Relaxed point defects in Pt5AlSi (P4/mmm)

Each is one defect in a periodic cell, named by the atoms that it adds and removes. Nearby atoms may have rearranged, and its site needn't be the most stable one. Unless it was free, the lattice is the bulk crystal's, which may come from another functional.

One Pt vacancy (Al8Pt39Si8), relaxed in r2SCAN:
55
Lattice="0 -7.8108 6.9147 -7.8108 0 6.9147 -15.6217 -15.6217 13.8293" pbc="T T T"
Si -3.905 -3.905 3.457
Si 0 -3.905 3.457
Si -3.905 0 3.457
Pt -1.946 -3.904 4.933
Pt -3.904 -1.946 4.933
Pt -7.811 -7.811 6.915
Pt -4.047 -7.811 6.915
Al -5.865 -5.865 6.915
Al -1.962 -5.849 6.915
Pt -7.811 -4.047 6.915
Pt -3.905 -3.905 6.915
Al -5.849 -1.962 6.915
Pt -3.907 -9.757 8.896
Pt -9.757 -3.907 8.896
Pt -7.811 -9.735 8.977
Pt -9.735 -7.811 8.977
Pt -5.886 -7.811 8.977
Pt -7.811 -5.886 8.977
Si -11.716 -11.716 10.372
Si -7.811 -11.716 10.372
Si -11.716 -7.811 10.372
Si -7.811 -7.811 10.542
Pt -9.757 -11.718 11.848
Pt -5.865 -11.718 11.848
Pt -11.718 -9.757 11.848
Pt -11.718 -5.865 11.848
Pt -7.811 -9.764 12.005
Pt -9.764 -7.811 12.005
Pt -5.858 -7.811 12.005
Pt -7.811 -5.858 12.005
Pt -11.574 -15.622 13.829
Al -13.659 -13.659 13.829
Al -9.757 -13.676 13.829
Pt -11.716 -11.716 13.829
Pt -15.622 -11.574 13.829
Al -13.676 -9.757 13.829
Al -9.773 -9.773 13.829
Pt -15.622 -17.574 15.654
Pt -17.574 -15.622 15.654
Pt -13.669 -15.622 15.654
Pt -15.622 -13.669 15.654
Pt -11.714 -17.567 15.811
Pt -11.714 -13.676 15.811
Pt -17.567 -11.714 15.811
Pt -13.676 -11.714 15.811
Si -15.622 -15.622 17.116
Pt -15.622 -17.546 18.682
Pt -17.546 -15.622 18.682
Pt -13.697 -15.622 18.682
Pt -15.622 -13.697 18.682
Pt -13.676 -19.525 18.762
Pt -19.525 -13.676 18.762
Al -17.568 -17.568 20.744
Pt -19.529 -21.487 22.726
Pt -21.487 -19.529 22.726
